Relaxed surfaces of V5Ge (P-3c1)

Miller indices refer to the conventional cell with roughly a = 6.7 Å, c = 8.2 Å. A slab's termination, or an adsorbate's site, needn't be the most stable one. Unless it was free, the lattice is the bulk crystal's, which may come from another functional.

A (10-13) slab (20 Ge and 100 V atoms), relaxed in r2SCAN with the first 47 atoms held:
120
Lattice="6.7139 0 0 3.357 19.2594 0 0 0 27.3049" pbc="T T F"
V 2.526 0.364 11.41
V 6.714 5.191 11.404
V 4.188 10.019 11.398
V 1.664 3.147 11.595
Ge 6.714 1.108 11.824
V 2.506 5.915 11.83
V 7.556 15.568 11.82
V 8.377 18.319 12.02
V 4.199 1.812 12.22
V 5.863 11.464 12.21
Ge 3.357 16.271 12.216
V 5.021 14.232 12.445
V 7.545 7.361 12.642
V 3.357 12.188 12.636
V 5.883 17.015 12.63
V 8.407 10.144 12.828
V 5.872 3.305 13.052
Ge 3.357 8.105 13.056
V 7.565 12.912 13.063
V 5.051 6.057 13.252
Ge 3.357 4.008 13.448
V 4.208 18.461 13.442
V 5.872 8.809 13.452
V 1.693 1.97 13.677
V 0.831 4.752 13.863
V 2.526 14.357 13.874
V 6.714 19.185 13.869
V 8.378 17.14 14.06
V 5.863 0.649 14.295
V 4.199 10.301 14.285
Ge 6.714 15.101 14.289
V 5.02 13.053 14.485
V 2.506 6.198 14.674
Ge 6.714 11.005 14.681
V 4.199 15.805 14.685
V 1.664 8.966 14.91
V 4.188 2.095 15.107
V 6.714 6.922 15.101
V 2.526 11.749 15.095
V 5.05 4.878 15.292
Ge 6.714 2.839 15.521
V 4.208 7.646 15.528
V 5.872 17.298 15.517
V 1.694 0.79 15.717
V 2.515 3.542 15.917
V 7.565 13.194 15.907
Ge 3.357 18.002 15.913
V 2.578 2.775 7.467
V 1.365 5.396 7.598
V 6.759 3.545 7.657
V 5.083 1.58 8.007
V 7.785 17.819 8.034
Ge 3.483 18.735 8.102
V 4.029 4.138 8.175
V 5.727 13.642 8.36
V 5.11 16.693 8.417
Ge 3.31 14.584 8.46
V 2.644 0.129 8.58
V 7.593 9.667 8.673
V 8.302 12.661 8.742
V 5.821 5.555 9.01
V 3.388 10.548 9.007
V 7.47 15.184 9.025
V 5.156 8.526 9.151
Ge 3.323 6.434 9.298
V 0.881 1.612 9.367
V 6.02 11.148 9.444
V 1.649 4.345 9.542
V 9.242 16.734 9.704
Ge 3.374 2.289 9.847
V 7.474 7.084 9.766
V 5.041 0.268 9.908
V 5.884 3.039 10.113
V 4.199 12.612 10.151
V 6.71 17.426 10.162
V 5.022 15.374 10.292
V 2.514 8.574 10.548
V 4.23 18.18 10.597
V 8.407 11.329 10.717
Ge 6.718 13.355 10.674
V 4.177 4.507 10.998
V 2.502 14.086 10.975
Ge 6.732 9.274 11.058
V 5.051 7.281 11.156
V 8.363 15.97 16.186
V 3.348 13.939 16.332
V 5.886 9.106 16.425
V 7.514 18.706 16.361
V 5.018 11.841 16.594
Ge 3.354 9.819 16.676
V 7.566 5.025 16.756
V 5.899 14.629 16.808
V 1.67 7.776 17.013
V 5.851 0.919 17.101
Ge 3.352 5.751 17.061
V 7.593 10.522 17.154
V 5.046 3.723 17.433
V 3.352 1.673 17.547
V 4.106 16.111 17.466
V 5.869 6.486 17.587
V 2.638 11.994 17.929
V 5.04 18.794 17.923
V 0.846 2.382 18.023
V 8.504 14.632 18.126
Ge 6.664 16.762 18.077
V 4.056 7.947 18.303
V 9.197 17.521 18.294
Ge 6.803 12.637 18.4
V 5.022 10.541 18.537
V 4.385 13.557 18.504
V 2.595 3.93 18.719
V 6.73 8.512 18.755
V 1.757 6.451 18.99
V 7.511 19.028 18.989
V 2.506 9.403 19.064
V 4.979 2.422 19.302
Ge 6.758 4.521 19.277
V 4.344 5.444 19.377
Ge 6.601 0.406 19.577
V 2.284 1.379 19.672
